Cubic Na2Ca3Te4 from first principles

Na2Ca3Te4 was modelled from Na2Mg3Te4 (P-43m; itself a randomly generated crystal) by replacing Mg by Ca.

The geometry is from LDA (GPAW, 550 eV cutoff) under symmetry constraints. Single-point runs followed with the hybrid PBE0 (VASP). Values from the machine-learned potential PET-OMAD-S follow a separate relaxation.

Computing times, on virtual CPUs of a shared server
Method | k-points | One run
LDA (GPAW) | 4×4×4 | 2.9 min on 2 CPUs
PBE0 (VASP) | 2×2×2 | not given
PET-OMAD-S | n/a | under 1 s on 1 CPU
One run is the wall time to compute the 9-atom cell from scratch, at fixed geometry with those k-points, plus any analysis of its bands, orbitals and charges, which differs between methods.

Spin-orbit coupling is left out of the properties listed below, though the crystal holds Te.

Band gap (eV): LDA gives 2.82, PBE0 gives 4.50
Formation energy (eV/atom): LDA gives −1.174, PET-OMAD-S gives −1.177
Volume per atom (Å³): LDA gives 38.60, PET-OMAD-S gives 40.60
Bulk modulus (GPa): LDA gives 22, PET-OMAD-S gives 18
Harmonic-mean electron mass (m_e): LDA gives 0.297
Shear modulus (GPa): LDA gives 5, PET-OMAD-S gives 5
Highest TO phonon at Γ (cm⁻¹): LDA gives 234, PET-OMAD-S gives 226

In LDA the gap is nearly direct; the valence edge is mainly Te p; the conduction edge is mainly Te s and Na s.

At 0 K, LDA finds no imaginary vibration at the zone centre.

data_Na2Ca3Te4
_symmetry_space_group_name_H-M 'P-43m'
_symmetry_Int_Tables_number 215
_cell_length_a 7.03
_cell_length_b 7.03
_cell_length_c 7.03
_cell_angle_alpha 90
_cell_angle_beta 90
_cell_angle_gamma 90
loop_
_atom_site_label
_atom_site_fract_x
_atom_site_fract_y
_atom_site_fract_z
Na1 0 0 0
Na2 0.5 0.5 0.5
Ca1 0 0 0.5
Te1 0.2447 0.2447 0.2447